Relaxed structures from a DFT study of these cases:
- Br in place of one Si atom in the top plane of the Si-terminated IrSi(011) surface; axes b < a < c
- Br in place of one Si atom 1.5 Å below the Si-terminated IrSi(011) surface; axes b < a < c
- Br in place of one Si atom 2.7 Å below the Si-terminated IrSi(011) surface; axes b < a < c
- Br in place of one Si atom 4.5 Å below the Si-terminated IrSi(011) surface; axes b < a < c

They can include metastable forms, forms that only their symmetry keeps from distorting, and reference structures, such as a clean host or a free molecule. Many lattices were held, and may come from another functional. Learned potentials proposed many of the starting structures, and made any amorphous part.

A slab (1 Br, 32 Ir and 31 Si atoms), relaxed in rev-vdW-DF2 with the first 20 atoms held:
64
Lattice="9.0045 0 0 -2.1388 8.7468 0 0 0 24.1" pbc="T T F"
Si 1.628 0.965 5.5
Si 7.384 2.563 5.5
Si 5.061 5.339 5.5
Si 1.812 6.936 5.5
Ir 3.87 0.513 6.288
Ir 8.356 0.492 6.288
Ir 2.784 4.865 6.288
Ir 7.303 4.887 6.288
Ir 0.675 2.987 6.55
Ir 5.194 3.008 6.55
Ir -0.377 7.381 6.55
Ir 4.108 7.36 6.55
Si 6.166 0.937 7.338
Si 2.918 2.535 7.338
Si 0.594 5.311 7.338
Si 6.351 6.908 7.338
Si 2.835 0.018 8.418
Si 8.591 1.615 8.418
Si 6.268 4.391 8.418
Si 3.02 5.989 8.418
Ir -0.472 3.929 9.239
Ir 3.994 3.911 9.235
Ir 2.967 8.301 9.248
Ir -1.571 8.288 9.254
Ir 6.42 2.064 9.441
Ir 1.886 2.018 9.485
Ir 0.852 6.436 9.486
Ir 5.323 6.408 9.476
Si 4.158 1.589 10.198
Si 1.783 4.325 10.237
Si -1.413 5.974 10.213
Si 7.374 0.002 10.257
Si 7.436 3.483 11.334
Si 4.139 5.136 11.317
Si 1.835 7.889 11.337
Si 0.733 0.706 11.359
Ir 5.13 3.036 12.009
Ir 4.069 7.445 12.135
Ir 3.01 1.173 12.247
Ir 0.654 3.037 12.198
Ir 6.43 5.532 12.231
Ir -0.412 7.372 12.193
Ir 1.937 5.57 12.285
Ir 7.54 1.19 12.354
Si 2.956 3.497 13.076
Si 6.373 7.846 13.08
Si 5.243 0.771 13.168
Si -0.366 5.023 13.16
Si 5.361 4.129 14.191
Si 2.968 6.858 14.237
Si -0.134 8.57 14.276
Si -0.371 2.619 14.47
Ir 1.925 2.089 14.799
Ir 5.304 6.524 14.816
Ir 0.627 6.422 14.872
Ir 6.32 2.014 15.044
Ir 8.771 0.257 15.126
Ir 3.226 4.549 15.131
Ir 4.233 0.157 15.245
Ir 7.475 4.571 15.171
Si 4.106 2.502 15.842
Si -1.525 6.892 15.808
Si 4.342 8.455 15.787
Br 1.55 5.394 16.98

A slab (1 Br, 32 Ir and 31 Si atoms), relaxed in rev-vdW-DF2 with the first 20 atoms held:
64
Lattice="9.0045 0 0 -2.1388 8.7468 0 0 0 24.1" pbc="T T F"
Si 1.628 0.965 5.5
Si 7.384 2.563 5.5
Si 5.061 5.339 5.5
Si 1.812 6.936 5.5
Ir 3.87 0.513 6.288
Ir 8.356 0.492 6.288
Ir 2.784 4.865 6.288
Ir 7.303 4.887 6.288
Ir 0.675 2.987 6.55
Ir 5.194 3.008 6.55
Ir -0.377 7.381 6.55
Ir 4.108 7.36 6.55
Si 6.166 0.937 7.338
Si 2.918 2.535 7.338
Si 0.594 5.311 7.338
Si 6.351 6.908 7.338
Si 2.835 0.018 8.418
Si 8.591 1.615 8.418
Si 6.268 4.391 8.418
Si 3.02 5.989 8.418
Ir -0.492 3.935 9.226
Ir 4.002 3.927 9.238
Ir -1.569 8.29 9.242
Ir 2.943 8.308 9.202
Ir 0.843 6.423 9.413
Ir 1.889 2.047 9.465
Ir 6.423 2.053 9.45
Ir 5.318 6.416 9.455
Si 4.163 1.598 10.221
Si 1.811 4.376 10.309
Si -1.45 5.93 10.262
Si 5.224 8.718 10.297
Si 0.83 0.65 11.348
Si 2.002 7.746 11.338
Si 7.558 3.396 11.37
Si 4.292 4.988 11.376
Ir -0.321 7.269 11.951
Ir 0.766 2.932 12.206
Ir 5.281 2.941 12.164
Ir 4.192 7.276 12.246
Ir 3.176 1.071 12.265
Ir 7.668 1.029 12.432
Ir 6.64 5.407 12.418
Ir 2.088 5.418 12.481
Si 6.437 7.688 13.225
Si 5.368 0.598 13.272
Si 3.081 3.322 13.256
Si -0.153 4.987 13.293
Si 5.698 3.919 14.347
Si -0.127 2.289 14.368
Si 3.297 6.622 14.412
Br 0.159 8.298 14.417
Ir 5.63 6.248 15.101
Ir 6.636 1.794 15.151
Ir 2.177 1.951 15.21
Ir 8.974 0.026 15.327
Ir 3.495 4.378 15.34
Ir 1.082 6.087 15.302
Ir 7.909 4.32 15.363
Ir 2.453 8.673 15.46
Si 4.484 2.333 15.95
Si 1.159 3.868 15.994
Si 4.66 8.227 15.981
Si -1.235 6.598 16.188

A slab (1 Br, 32 Ir and 31 Si atoms), relaxed in rev-vdW-DF2 with the first 20 atoms held:
64
Lattice="9.0045 0 0 -2.1388 8.7468 0 0 0 24.1" pbc="T T F"
Si 1.628 0.965 5.5
Si 7.384 2.563 5.5
Si 5.061 5.339 5.5
Si 1.812 6.936 5.5
Ir 3.87 0.513 6.288
Ir 8.356 0.492 6.288
Ir 2.784 4.865 6.288
Ir 7.303 4.887 6.288
Ir 0.675 2.987 6.55
Ir 5.194 3.008 6.55
Ir -0.377 7.381 6.55
Ir 4.108 7.36 6.55
Si 6.166 0.937 7.338
Si 2.918 2.535 7.338
Si 0.594 5.311 7.338
Si 6.351 6.908 7.338
Si 2.835 0.018 8.418
Si 8.591 1.615 8.418
Si 6.268 4.391 8.418
Si 3.02 5.989 8.418
Ir 4.007 3.892 9.225
Ir -1.578 8.282 9.248
Ir -0.485 3.929 9.251
Ir 2.956 8.31 9.258
Ir 5.31 6.402 9.448
Ir 1.88 2.011 9.47
Ir 6.419 2.055 9.48
Ir 0.851 6.43 9.46
Si 4.145 1.606 10.222
Si 1.793 4.317 10.193
Si -1.433 5.977 10.231
Si 5.242 8.732 10.255
Si 7.389 3.47 11.333
Si 4.15 5.08 11.308
Si 1.79 7.879 11.339
Si 0.714 0.686 11.383
Ir 0.617 3.034 12.128
Ir 5.117 3.002 12.142
Ir -0.459 7.327 12.092
Ir 4.049 7.424 12.053
Ir 2.944 1.151 12.212
Ir 1.938 5.549 12.215
Ir 6.39 5.499 12.273
Ir 7.546 1.13 12.415
Si 5.167 0.684 13.087
Si 2.906 3.487 13.099
Si -0.348 5.081 13.053
Si 6.39 7.783 13.103
Si -0.518 2.624 14.249
Si 3.052 6.871 14.188
Si 5.357 4.239 14.301
Ir 6.187 2.068 14.849
Ir 1.82 2.211 14.814
Ir 0.77 6.413 14.75
Ir 5.34 6.56 14.939
Ir 8.624 0.411 15.043
Ir 4.133 0.094 15.118
Ir 7.616 4.646 15.142
Ir 3.159 4.66 15.174
Si -1.323 7.108 15.503
Si 4.04 2.488 15.725
Si 0.865 4.211 15.76
Si 4.242 8.534 15.775
Br 0.798 0.038 17.343

A slab (1 Br, 32 Ir and 31 Si atoms), relaxed in rev-vdW-DF2 with the first 20 atoms held:
64
Lattice="9.0045 0 0 -2.1388 8.7468 0 0 0 24.1" pbc="T T F"
Si 1.628 0.965 5.5
Si 7.384 2.563 5.5
Si 5.061 5.339 5.5
Si 1.812 6.936 5.5
Ir 3.87 0.513 6.288
Ir 8.356 0.492 6.288
Ir 2.784 4.865 6.288
Ir 7.303 4.887 6.288
Ir 0.675 2.987 6.55
Ir 5.194 3.008 6.55
Ir -0.377 7.381 6.55
Ir 4.108 7.36 6.55
Si 6.166 0.937 7.338
Si 2.918 2.535 7.338
Si 0.594 5.311 7.338
Si 6.351 6.908 7.338
Si 2.835 0.018 8.418
Si 8.591 1.615 8.418
Si 6.268 4.391 8.418
Si 3.02 5.989 8.418
Ir -0.498 3.924 9.246
Ir 4.004 3.917 9.234
Ir -1.578 8.288 9.208
Ir 2.936 8.304 9.207
Ir 5.308 6.429 9.432
Ir 1.905 2.016 9.456
Ir 6.396 2.058 9.45
Ir 0.832 6.415 9.484
Si 1.811 4.326 10.231
Si 4.154 1.583 10.263
Si 7.54 5.958 10.327
Si 5.239 8.731 10.293
Si 4.436 4.996 11.317
Si 2.036 7.75 11.347
Si 0.866 0.547 11.371
Si 7.511 3.376 11.366
Ir 0.693 2.917 12.082
Ir 5.385 2.877 12.284
Ir 2.025 5.52 12.269
Ir 4.241 7.225 12.255
Ir -0.277 7.294 12.264
Ir 3.235 0.959 12.363
Ir 7.706 0.966 12.429
Ir 6.655 5.384 12.5
Si 5.452 0.516 13.258
Br 3.019 3.313 13.258
Si -0.119 4.941 13.26
Si 6.542 7.706 13.306
Si -0.015 2.273 14.367
Si 3.354 6.562 14.439
Si 0.155 8.323 14.441
Si 5.714 3.966 14.524
Ir 6.656 1.798 15.055
Ir 1.109 6.136 15.095
Ir 5.665 6.258 15.211
Ir 2.226 1.846 15.348
Ir -1.007 4.313 15.35
Ir 2.4 8.698 15.343
Ir 0.077 0.026 15.404
Ir 3.557 4.424 15.772
Si -1.079 6.666 15.942
Si 4.645 8.267 15.926
Si 4.513 2.287 16.05
Si 1.231 3.879 16.033

A slab (1 Br, 32 Ir and 31 Si atoms), relaxed in rev-vdW-DF2 with the first 20 atoms held:
64
Lattice="9.0045 0 0 -2.1388 8.7468 0 0 0 24.1" pbc="T T F"
Si 1.628 0.965 5.5
Si 7.384 2.563 5.5
Si 5.061 5.339 5.5
Si 1.812 6.936 5.5
Ir 3.87 0.513 6.288
Ir 8.356 0.492 6.288
Ir 2.784 4.865 6.288
Ir 7.303 4.887 6.288
Ir 0.675 2.987 6.55
Ir 5.194 3.008 6.55
Ir -0.377 7.381 6.55
Ir 4.108 7.36 6.55
Si 6.166 0.937 7.338
Si 2.918 2.535 7.338
Si 0.594 5.311 7.338
Si 6.351 6.908 7.338
Si 2.835 0.018 8.418
Si 8.591 1.615 8.418
Si 6.268 4.391 8.418
Si 3.02 5.989 8.418
Ir -1.605 8.267 9.068
Ir -0.486 3.913 9.235
Ir 4.006 3.929 9.223
Ir 2.919 8.281 9.229
Ir 1.912 2.062 9.386
Ir 6.401 2.03 9.47
Ir 0.801 6.44 9.454
Ir 5.359 6.383 9.485
Si 1.833 4.379 10.329
Si -1.405 5.937 10.33
Si 5.144 8.68 10.293
Si 4.118 1.564 10.366
Br 1.003 0.45 11.43
Si 7.657 3.307 11.382
Si 4.414 4.841 11.397
Si 2.091 7.621 11.384
Ir 4.31 7.177 12.207
Ir 5.441 2.827 12.279
Ir 0.822 2.876 12.356
Ir -0.028 7.032 12.388
Ir 7.734 0.925 12.475
Ir 2.278 5.244 12.507
Ir 6.729 5.339 12.46
Ir 3.42 0.883 12.577
Si 5.587 0.458 13.337
Si 3.242 3.227 13.305
Si -0.065 4.835 13.356
Si 6.433 7.504 13.442
Si 3.445 6.568 14.437
Si -0.051 2.191 14.508
Si 5.794 3.855 14.469
Si 0.213 8.231 14.5
Ir 2.281 1.812 15.14
Ir 6.709 1.699 15.213
Ir 1.146 6.08 15.153
Ir 5.71 6.14 15.319
Ir -0.994 4.24 15.444
Ir 3.559 4.31 15.396
Ir 2.452 8.614 15.395
Ir -2.012 8.67 15.384
Si 4.524 2.222 15.977
Si 1.278 3.807 15.98
Si -1.024 6.588 16.002
Si 4.687 8.163 16.043
